Relaxed surfaces of Ni5Pt6 (P1)

Miller indices refer to the conventional cell with roughly a = 4.6 Å, b = 6.0 Å, c = 6.0 Å, alpha = 107.3°, beta = 105.0°, gamma = 97.3°. A slab's termination, or an adsorbate's site, needn't be the most stable one. Unless it was free, the lattice is the bulk crystal's, which may come from another functional.

A (1-12) slab (25 Ni and 30 Pt atoms, net moment 35.3 μB), relaxed in r2SCAN with the first 11 atoms held:
55
Lattice="7.0468 0 0 -0.44 9.6234 0 0 0 23.0555" pbc="T T F"
Ni 5.48 0.407 11.519
Ni 0.893 1.261 11.518
Ni 5.997 3.01 11.522
Pt 4.037 4.754 11.488
Ni 6.516 5.647 11.53
Ni 1.958 6.529 11.536
Pt 4.466 7.395 11.494
Pt -0.031 8.312 11.533
Pt 3.528 2.157 11.567
Pt 1.416 3.844 11.557
Pt 2.482 9.139 11.562
Pt 3.989 0.573 7.138
Pt 6.592 1.482 7.144
Pt 0.037 4.135 7.118
Pt 5.066 5.848 7.143
Ni 2.037 2.38 7.194
Ni 4.544 3.246 7.21
Pt 2.603 4.963 7.204
Ni 0.555 6.741 7.221
Ni 3.096 7.62 7.235
Pt 5.657 8.498 7.15
Ni 1.073 9.39 7.193
Ni 6.978 0.089 9.339
Pt 2.463 0.944 9.302
Ni 3.542 6.183 9.333
Pt 1.577 7.937 9.303
Ni 4.055 8.833 9.348
Pt 5.002 1.877 9.368
Pt 0.471 2.695 9.371
Ni 3.025 3.594 9.355
Ni 5.497 4.461 9.364
Pt 1.071 5.344 9.401
Pt 5.994 7.032 9.362
Pt 6.506 1.571 13.626
Ni 1.936 2.449 13.714
Ni 4.424 3.34 13.734
Pt -0.12 4.202 13.666
Pt 2.422 5.125 13.707
Ni 0.457 6.831 13.685
Ni 2.911 7.691 13.677
Ni 0.969 9.44 13.699
Pt 3.871 0.66 13.754
Pt 4.939 5.96 13.777
Pt 5.563 8.592 13.763
Ni 2.916 3.652 15.831
Ni 3.43 6.284 15.848
Pt 1.468 8.014 15.839
Ni 6.914 0.132 15.866
Pt 2.343 1.036 15.887
Pt 4.874 1.967 15.889
Pt 0.373 2.763 15.947
Ni 5.407 4.514 15.856
Pt 0.949 5.398 15.936
Ni 3.936 8.871 15.85
Pt 5.892 7.14 15.974

A (021) slab (25 Ni and 30 Pt atoms, net moment 35.3 μB), relaxed in r2SCAN with the first 11 atoms held:
55
Lattice="4.5865 0 0 -2.2926 14.797 0 0 0 23.0851" pbc="T T F"
Pt 4.57 0.054 11.547
Ni 2.266 1.347 11.537
Ni -0.061 2.662 11.5
Pt 2.265 3.986 11.534
Pt -0.075 5.376 11.505
Ni 2.26 6.719 11.548
Pt -0.013 8.017 11.485
Ni -0.052 13.42 11.534
Pt 2.302 9.409 11.6
Ni -0.041 10.765 11.553
Pt 2.223 12.08 11.564
Pt 0.693 1.354 7.145
Pt 0.714 14.721 7.12
Ni 3.016 2.679 7.225
Pt 0.679 4.025 7.161
Pt 3.033 5.425 7.18
Ni 0.715 6.743 7.234
Pt 2.969 8.072 7.185
Ni 0.724 9.438 7.204
Pt -1.525 10.821 7.169
Ni 0.717 12.128 7.206
Ni -1.57 13.443 7.205
Ni -0.792 6.724 9.325
Ni 1.479 8.052 9.326
Pt -0.785 9.38 9.346
Pt 1.454 10.771 9.337
Pt 1.536 13.417 9.308
Ni 3.808 1.358 9.378
Pt 1.485 2.662 9.388
Ni 3.789 3.987 9.365
Pt 1.522 5.442 9.363
Ni -0.784 12.114 9.375
Pt -0.732 14.795 9.425
Ni 0.704 1.327 13.722
Pt 3.028 2.617 13.665
Ni 3.004 5.369 13.718
Pt 0.693 6.694 13.732
Ni 2.998 8.035 13.712
Pt 0.738 9.477 13.739
Ni -1.56 10.756 13.72
Ni 0.681 12.073 13.681
Pt -1.571 13.391 13.718
Pt 0.666 14.782 13.668
Pt 0.749 4.011 13.777
Ni -0.84 6.689 15.8
Pt 3.816 1.339 15.923
Ni 1.478 2.708 15.883
Pt 3.748 4.074 15.919
Ni 1.49 5.366 15.868
Pt 1.493 7.932 15.924
Pt -0.848 9.351 15.888
Ni 1.479 10.72 15.861
Pt -0.8 12.005 15.88
Pt 1.474 13.42 15.934
Ni -0.809 14.755 15.871

A (-211) slab (25 Ni and 30 Pt atoms, net moment 35.6 μB), relaxed in r2SCAN with the first 11 atoms held:
55
Lattice="7.0755 0 0 -0.4331 9.675 0 0 0 22.975" pbc="T T F"
Pt 5.067 5.852 11.447
Ni 3.961 0.588 11.478
Ni 6.544 1.436 11.488
Ni 2.002 2.304 11.479
Pt 4.528 3.134 11.504
Pt -0.01 4.118 11.497
Pt 2.484 5.011 11.528
Ni 0.508 6.706 11.497
Pt 2.998 7.6 11.463
Pt 5.647 8.46 11.51
Ni 1.029 9.38 11.474
Pt 5.594 4.374 7.126
Pt 1.526 7.942 7.105
Pt 4.171 8.797 7.129
Ni 2.546 0.86 7.225
Ni 5.099 1.733 7.203
Ni 0.522 2.62 7.211
Pt 3.088 3.398 7.181
Pt 1.008 5.289 7.169
Pt 3.607 6.153 7.208
Ni 6.099 7.006 7.192
Ni 6.615 9.644 7.217
Pt 1.005 1.162 9.349
Pt 6.021 2.911 9.309
Pt 1.591 3.771 9.346
Ni 4.058 4.674 9.297
Ni 6.56 5.569 9.284
Ni 2.031 6.421 9.295
Ni 4.595 7.318 9.305
Pt 0.033 8.12 9.328
Pt 5.489 0.313 9.372
Ni 3.532 2.025 9.36
Pt 2.564 9.108 9.353
Pt 2.49 0.858 13.588
Ni 5.033 1.709 13.615
Pt 0.42 2.616 13.612
Pt 6.99 0.008 13.655
Pt 3.054 3.464 13.671
Ni 5.536 4.403 13.657
Ni 0.976 5.268 13.666
Ni 3.532 6.123 13.68
Ni 6.074 6.985 13.665
Pt 1.509 7.82 13.663
Pt 4.056 8.797 13.675
Ni 5.413 0.275 15.771
Ni 0.935 1.166 15.768
Ni 3.495 2.027 15.751
Pt 5.962 2.824 15.81
Pt 3.989 4.695 15.848
Pt 6.563 5.55 15.763
Ni 2.002 6.405 15.78
Pt 4.486 7.322 15.836
Ni 2.528 9.076 15.772
Pt 1.493 3.746 15.867
Pt 0.044 8.218 15.862

A (12-2) slab (25 Ni and 30 Pt atoms, net moment 35 μB), relaxed in r2SCAN with the first 11 atoms held:
55
Lattice="7.0991 0 0 0.5667 9.5807 0 0 0 23.0578" pbc="T T F"
Pt 4.553 0.791 11.489
Ni 2.027 1.632 11.491
Pt 6.542 2.54 11.475
Ni 4.036 3.36 11.479
Pt 1.569 4.233 11.498
Ni 6.107 5.121 11.525
Ni 3.563 5.99 11.532
Ni 1.053 6.851 11.532
Pt 5.589 7.691 11.493
Pt 3.068 8.585 11.583
Pt 0.591 9.519 11.563
Pt 1.513 0.223 7.117
Pt 1.02 2.898 7.101
Pt 3.048 4.684 7.1
Pt 6.074 1.094 7.235
Pt 3.595 2.045 7.18
Ni 5.57 3.734 7.202
Ni 0.518 5.492 7.202
Pt 5.079 6.466 7.156
Ni 2.565 7.234 7.205
Ni 7.144 8.1 7.216
Ni 4.626 8.974 7.215
Pt 3.066 0.495 9.316
Ni 0.509 1.391 9.349
Ni 5.054 2.252 9.342
Ni 2.56 3.102 9.342
Pt 7.086 3.941 9.295
Pt 6.626 6.621 9.32
Ni 4.095 7.472 9.336
Pt 1.517 8.389 9.291
Ni 6.11 9.203 9.321
Pt 4.563 4.85 9.435
Pt 2.093 5.764 9.401
Ni 2.532 7.124 13.646
Ni 1.485 0.145 13.742
Ni 6.058 1.027 13.708
Pt 3.491 1.833 13.662
Pt 5.586 3.684 13.701
Pt 3.019 4.553 13.694
Ni 0.516 5.398 13.651
Pt 5.022 6.3 13.651
Pt 7.169 7.988 13.692
Ni 4.589 8.875 13.712
Pt 0.979 2.763 13.752
Ni 0.44 1.26 15.79
Ni 2.547 3.052 15.829
Ni 7.062 3.911 15.843
Ni 4.553 4.781 15.845
Ni 6.078 9.142 15.806
Pt 2.949 0.453 15.877
Pt 5.118 2.135 15.86
Pt 1.995 5.575 15.912
Pt 6.571 6.474 15.899
Pt 4.039 7.404 15.9
Pt 1.491 8.3 15.912

A (02-1) slab (20 Ni and 24 Pt atoms, net moment 27.7 μB), relaxed in r2SCAN with the first 17 atoms held:
44
Lattice="4.5865 0 0 -0.7157 11.0653 0 0 0 25.6726" pbc="T T F"
Ni 3.077 8.419 10.625
Pt 3.854 5.894 10.927
Pt 0.008 3.281 11.103
Pt 0.776 0.757 11.335
Pt 0.754 9.216 11.672
Ni 1.55 6.694 11.943
Pt 2.255 4.155 12.185
Pt 3.09 1.518 12.507
Ni 3.066 10.06 12.712
Ni 3.81 7.529 12.96
Ni 0.004 4.943 13.272
Ni 0.748 2.385 13.55
Pt 0.809 10.925 13.852
Pt 1.549 8.312 14.028
Pt 2.317 5.787 14.26
Pt 3.011 3.181 14.597
Ni 3.807 0.66 14.868
Ni -0.05 8.465 7.41
Ni 0.757 5.866 7.709
Ni 1.506 3.383 8.007
Pt 2.351 0.994 8.177
Pt 2.285 9.332 8.191
Pt 3.042 6.684 8.287
Pt 3.793 4.124 8.624
Ni 0.026 1.684 8.982
Pt -0.035 10.239 9.183
Pt 0.852 7.526 9.614
Ni 1.573 5.026 9.847
Ni 2.316 2.542 10.139
Ni 2.33 10.948 10.374
Pt 3.805 9.221 15.166
Pt -0.006 6.516 15.424
Ni 0.767 3.994 15.558
Ni 1.504 1.435 15.74
Ni 1.557 9.938 15.992
Ni 2.379 7.466 16.38
Pt 3.364 3.946 17.238
Pt 3.36 1.214 17.476
Pt 1.163 5.467 17.609
Pt 0.298 8.313 17.568
Pt 1.045 2.668 17.765
Pt 0.305 10.983 17.839
Ni 2.678 9.631 17.939
Ni 3.441 6.307 18.062

A (011) slab (20 Ni and 24 Pt atoms, net moment 27.8 μB), relaxed in r2SCAN with the first 16 atoms held:
44
Lattice="4.5865 0 0 0.7527 9.6553 0 0 0 27.2949" pbc="T T F"
Pt 0.682 8.504 11.41
Ni 3.004 7.22 11.697
Pt 0.761 5.911 12.05
Pt 3.033 4.528 12.253
Ni 0.719 3.278 12.608
Pt 2.971 1.961 12.871
Pt 0.724 0.613 13.214
Ni 3.737 8.971 13.48
Ni 1.477 7.699 13.814
Pt 3.781 6.442 14.118
Ni 1.452 5.045 14.429
Pt 3.727 3.747 14.762
Ni 1.463 2.463 15.049
Pt 3.806 1.154 15.402
Pt 2.244 9.426 15.605
Ni 4.517 8.176 15.961
Ni 3.706 7.335 7.348
Pt 1.467 6.17 7.46
Ni 3.758 4.83 7.803
Pt 1.434 3.57 8.075
Ni 3.744 2.31 8.408
Pt 1.474 1.024 8.635
Pt 4.474 9.343 8.795
Ni 2.202 8.095 9.196
Pt 4.519 6.777 9.56
Pt 2.281 5.383 9.874
Ni 4.542 4.063 10.17
Ni 2.243 2.778 10.463
Pt 4.547 1.508 10.766
Ni 2.24 0.118 11.059
Pt 2.188 6.87 16.207
Pt 4.541 5.534 16.553
Ni 2.194 4.224 16.838
Ni 4.514 2.956 17.164
Pt 2.205 1.695 17.421
Ni 4.515 0.242 17.737
Pt 3.004 8.547 18.162
Ni 0.703 7.306 18.381
Pt 2.986 5.949 18.734
Pt 0.701 4.664 18.985
Ni 2.979 3.4 19.23
Pt 0.669 2.125 19.566
Pt 3.017 0.792 19.83
Ni 1.428 9.285 19.932

A (10-3) slab (30 Ni and 36 Pt atoms, net moment 41.2 μB), relaxed in r2SCAN with the first 22 atoms held:
66
Lattice="5.9877 0 0 2.3641 13.0394 0 0 0 23.8156" pbc="T T F"
Ni 5.393 4.116 10.934
Pt 4.218 6.481 10.913
Pt 6.567 7.698 10.931
Pt 7.828 11.303 10.939
Pt 4.147 0.583 10.963
Pt 0.671 1.763 11.002
Ni 3.025 2.948 10.951
Pt 1.797 5.265 10.961
Ni 3.023 8.867 10.952
Ni 5.357 10.022 10.953
Ni 4.197 12.43 10.967
Pt 4.86 2.393 12.84
Ni 4.789 8.246 12.835
Pt 3.614 10.611 12.814
Pt 5.963 11.828 12.833
Ni 2.389 1.113 12.854
Ni 1.229 3.521 12.868
Pt 3.544 4.713 12.864
Pt 6.055 5.893 12.903
Ni 2.421 7.078 12.853
Pt 7.181 9.395 12.862
Ni 2.419 12.997 12.854
Pt 3.081 3.066 7.144
Pt 1.668 5.435 7.147
Pt 4.281 6.537 7.235
Pt 5.322 10.032 7.159
Pt 7.665 11.411 7.201
Pt 4.125 12.472 7.156
Ni 4.191 0.619 7.273
Ni 0.611 1.707 7.312
Ni 5.355 4.247 7.306
Ni 6.524 7.712 7.326
Ni 3.025 8.915 7.296
Pt 2.398 1.155 9.031
Pt 4.815 2.364 9.027
Pt 1.171 3.592 8.976
Ni 3.62 4.729 9.049
Pt 2.446 7.18 9.018
Pt 7.103 9.506 9.031
Ni 5.978 5.897 9.079
Ni 4.796 8.301 9.079
Pt 3.63 10.64 9.11
Ni 5.945 11.844 9.074
Ni 2.38 13.016 9.065
Pt 0.643 1.72 14.714
Ni 1.814 5.292 14.737
Ni 7.811 11.209 14.749
Pt 4.229 0.46 14.773
Pt 3.001 2.929 14.782
Ni 5.44 4.115 14.754
Pt 4.27 6.531 14.756
Ni 6.628 7.648 14.773
Pt 2.953 8.847 14.772
Pt 5.447 10.01 14.801
Ni 4.141 12.398 14.754
Ni 4.802 2.32 16.487
Ni 1.223 3.51 16.511
Ni 4.843 8.22 16.539
Ni 7.242 9.439 16.52
Ni 6.036 11.775 16.53
Pt 2.42 1.072 16.641
Pt 6.101 5.788 16.577
Pt 2.401 7.066 16.637
Pt 2.395 12.872 16.638
Pt 3.662 4.644 16.653
Pt 3.677 10.595 16.67

A (11-1) slab (20 Ni and 24 Pt atoms, net moment 27.4 μB), relaxed in r2SCAN with the first 16 atoms held:
44
Lattice="6.5681 0 0 -2.2393 6.7367 0 0 0 27.3301" pbc="T T F"
Pt 2.027 3.335 11.421
Pt 2.083 5.964 11.73
Pt 4.294 1.927 11.959
Ni 4.244 4.573 12.256
Pt -0.088 0.558 12.559
Ni -0.151 3.177 12.85
Pt -0.159 5.775 13.173
Ni 2.053 1.728 13.51
Ni 2.02 4.398 13.82
Ni 4.233 0.298 14.122
Pt 4.184 2.982 14.38
Pt 4.154 5.628 14.776
Pt -0.12 1.521 15.085
Pt -0.148 4.22 15.314
Ni 2.042 0.129 15.611
Pt 2.038 2.851 15.914
Ni 2.243 6.645 7.354
Ni 4.377 2.446 7.646
Pt 4.357 5.17 7.774
Pt -0.019 1.092 8.097
Pt -0.059 3.695 8.355
Pt -0.002 6.479 8.416
Ni 2.111 2.319 8.927
Pt 2.095 4.955 9.145
Ni 4.287 0.885 9.557
Pt 4.294 3.528 9.882
Ni 4.252 6.182 10.165
Ni -0.091 2.131 10.47
Ni -0.12 4.768 10.775
Pt 2.059 0.676 10.979
Ni 1.975 5.467 16.198
Pt 4.201 1.3 16.538
Ni 4.175 4.027 16.844
Ni 4.137 6.713 17.158
Ni -0.199 2.611 17.431
Pt -0.245 5.339 17.706
Pt 1.971 1.272 18.204
Pt 1.993 3.893 18.461
Pt 1.955 6.587 18.823
Ni 4.147 2.471 18.899
Pt 4.127 5.184 19.254
Ni -0.265 1.051 19.423
Pt -0.356 3.556 19.744
Ni -0.305 6.26 19.987

A (1-10) slab (15 Ni and 18 Pt atoms, net moment 20.7 μB), relaxed in r2SCAN with the first 11 atoms held:
33
Lattice="6.0201 0 0 2.9763 6.3874 0 0 0 25.4537" pbc="T T F"
Ni 5.419 0.303 10.971
Ni 4.187 4.747 11.308
Pt 5.952 2.789 11.662
Pt 1.84 0.888 12.049
Pt 6.617 5.371 12.433
Pt 2.434 3.384 12.695
Ni 4.205 1.441 13.082
Pt 2.985 5.939 13.407
Pt 4.819 3.879 13.794
Ni 6.651 2.029 14.128
Ni 2.435 0.122 14.483
Ni 6.649 2.566 7.367
Ni 2.464 0.597 7.662
Pt 7.15 4.985 7.874
Pt 2.99 3.084 8.153
Pt 4.791 1.188 8.429
Pt 3.583 5.543 8.819
Ni 5.326 3.629 9.214
Pt 1.138 1.712 9.579
Pt 5.97 6.062 9.944
Ni 7.826 4.203 10.267
Ni 3.631 2.278 10.598
Ni 7.224 4.52 14.843
Ni 2.992 2.569 15.162
Pt 4.797 0.648 15.484
Pt 3.691 5.116 15.914
Pt 5.5 3.191 16.33
Pt 1.262 1.23 16.588
Ni 6.029 5.643 16.925
Pt 1.827 3.748 17.302
Pt 3.635 1.701 17.605
Ni 8.289 6.183 17.79
Ni 4.138 4.24 18.146

A (1-31) slab (30 Ni and 36 Pt atoms, net moment 41.5 μB), relaxed in r2SCAN with the first 22 atoms held:
66
Lattice="8.4507 0 0 2.3823 9.2805 0 0 0 23.7983" pbc="T T F"
Ni 4.236 0.008 10.934
Pt 6.719 0.854 10.896
Ni 0.867 1.701 10.949
Pt 3.406 2.533 10.92
Ni 5.884 3.378 10.918
Pt 8.388 4.155 10.918
Ni 4.996 5.906 10.932
Pt 7.535 6.807 10.937
Pt 2.474 5.085 11.01
Pt 10.059 7.588 10.971
Ni 4.131 8.483 10.963
Pt 0.08 0.005 12.813
Ni 2.558 0.85 12.811
Pt 5.062 1.627 12.811
Ni 1.671 3.377 12.825
Pt 4.209 4.278 12.83
Ni 3.292 6.761 12.827
Pt 5.776 7.606 12.789
Ni 8.374 8.453 12.842
Pt 7.599 2.557 12.903
Pt 6.733 5.06 12.864
Ni 9.256 5.954 12.856
Pt 3.327 2.635 7.138
Pt 4.269 0.004 7.184
Pt 6.752 0.876 7.201
Pt 5.903 3.352 7.205
Ni 2.384 5.076 7.237
Pt 4.931 5.837 7.163
Pt 9.805 7.469 7.205
Ni 0.806 1.699 7.297
Ni 8.376 4.282 7.311
Ni 7.443 6.763 7.297
Ni 4.126 8.38 7.293
Pt 0.013 0.039 9.008
Pt 2.54 0.852 9.034
Ni 7.548 2.521 9.031
Pt 1.601 3.392 8.999
Ni 4.201 4.213 9.049
Pt 6.698 5.045 9.048
Pt 3.225 6.699 8.984
Ni 5.094 1.708 9.053
Ni 9.193 5.883 9.078
Pt 5.782 7.615 9.1
Ni 8.312 8.474 9.055
Ni 6.801 0.834 14.713
Pt 0.912 1.75 14.721
Ni 5.942 3.398 14.7
Ni 8.451 4.243 14.69
Pt 2.474 5.091 14.688
Ni 5.042 5.924 14.711
Pt 7.587 6.778 14.7
Ni 10.056 7.597 14.709
Pt 4.099 8.395 14.699
Pt 4.264 0.035 14.854
Pt 3.441 2.563 14.874
Ni 6.833 5.052 16.445
Ni 2.49 0.874 16.494
Ni 5.243 1.752 16.452
Pt 7.581 2.616 16.531
Ni 1.617 3.467 16.467
Ni 5.86 7.516 16.484
Pt 0.061 0.018 16.633
Pt 4.494 4.297 16.583
Pt 9.251 5.875 16.57
Pt 3.421 6.744 16.645
Pt 8.409 8.484 16.597

A (110) slab (20 Ni and 24 Pt atoms, net moment 27.6 μB), relaxed in r2SCAN with the first 16 atoms held:
44
Lattice="6.0201 0 0 0.6279 7.9829 0 0 0 26.2726" pbc="T T F"
Pt 6.061 1.689 11.111
Pt 3.675 0.501 11.31
Pt 1.801 7.334 11.624
Ni 5.479 6.204 11.831
Pt 3.053 5.018 12.109
Pt 0.664 3.932 12.412
Ni 4.255 2.686 12.729
Ni 1.872 1.542 12.985
Ni 5.447 0.381 13.288
Pt 3.71 7.225 13.561
Ni 1.268 6.033 13.853
Pt 4.887 4.869 14.2
Pt 2.501 3.681 14.399
Pt 6.019 2.531 14.713
Ni 3.677 1.401 14.92
Pt 1.251 0.216 15.198
Ni 2.3 2.042 7.336
Pt 0.077 0.801 7.406
Ni 4.288 7.649 7.884
Pt 1.867 6.477 8.037
Pt 5.453 5.441 8.292
Pt 2.967 4.181 8.498
Ni 0.612 3.049 8.78
Pt 4.275 1.884 8.912
Pt 1.862 0.74 9.351
Ni 6.071 7.481 9.666
Ni 3.66 6.356 9.896
Ni 1.235 5.167 10.176
Pt 4.874 4.022 10.443
Ni 2.453 2.857 10.757
Pt 5.508 7.116 15.53
Ni 3.093 5.889 15.81
Ni 0.706 4.737 16.078
Ni 4.283 3.565 16.366
Pt 1.91 2.429 16.66
Ni 5.467 1.27 16.882
Pt 3.025 0.025 17.347
Pt 1.333 6.737 17.559
Pt 4.833 5.674 17.799
Ni 2.512 4.547 17.879
Pt 6.101 3.432 18.255
Pt 3.758 2.269 18.539
Ni 1.179 1.095 18.671
Ni 5.587 7.941 18.873

A (101) slab (20 Ni and 24 Pt atoms, net moment 27.6 μB), relaxed in r2SCAN with the first 16 atoms held:
44
Lattice="5.9877 0 0 -1.2079 8.364 0 0 0 25.7999" pbc="T T F"
Pt -0.08 4.395 10.883
Ni 1.769 6.398 11.144
Pt 3.548 8.357 11.438
Pt 0.632 1.934 11.748
Pt 2.431 3.868 11.94
Pt 4.162 5.896 12.177
Ni 0.003 7.851 12.492
Ni 2.989 1.44 12.761
Ni 4.785 3.421 13.038
Pt 0.594 5.433 13.303
Ni 2.337 7.371 13.542
Pt 5.304 0.947 13.847
Ni 1.165 2.95 14.108
Pt 2.944 4.91 14.402
Pt 4.808 6.851 14.712
Pt 1.827 0.42 14.904
Ni 1.361 1.939 7.421
Pt 3.027 3.805 7.635
Ni 4.815 5.821 7.926
Pt 0.55 7.817 7.963
Ni 3.583 1.429 8.282
Pt 5.437 3.377 8.362
Pt 1.204 5.372 8.663
Pt 3.005 7.302 8.906
Pt -0.043 0.933 9.188
Ni 1.779 2.928 9.614
Ni 3.586 4.902 9.862
Ni -0.623 6.866 10.096
Pt 2.394 0.478 10.405
Ni 4.18 2.444 10.62
Pt 3.529 2.439 15.132
Ni -0.621 4.389 15.434
Ni 1.228 6.374 15.664
Ni 2.982 8.307 15.941
Pt 0.009 1.968 16.246
Ni 1.793 3.916 16.516
Pt 3.526 5.905 16.923
Ni -0.655 7.867 17.079
Pt 2.32 1.529 17.514
Pt 4.186 3.448 17.634
Pt 0.041 5.403 17.717
Pt 1.695 7.431 17.937
Ni 4.689 0.933 18.134
Ni 0.58 3.038 18.406
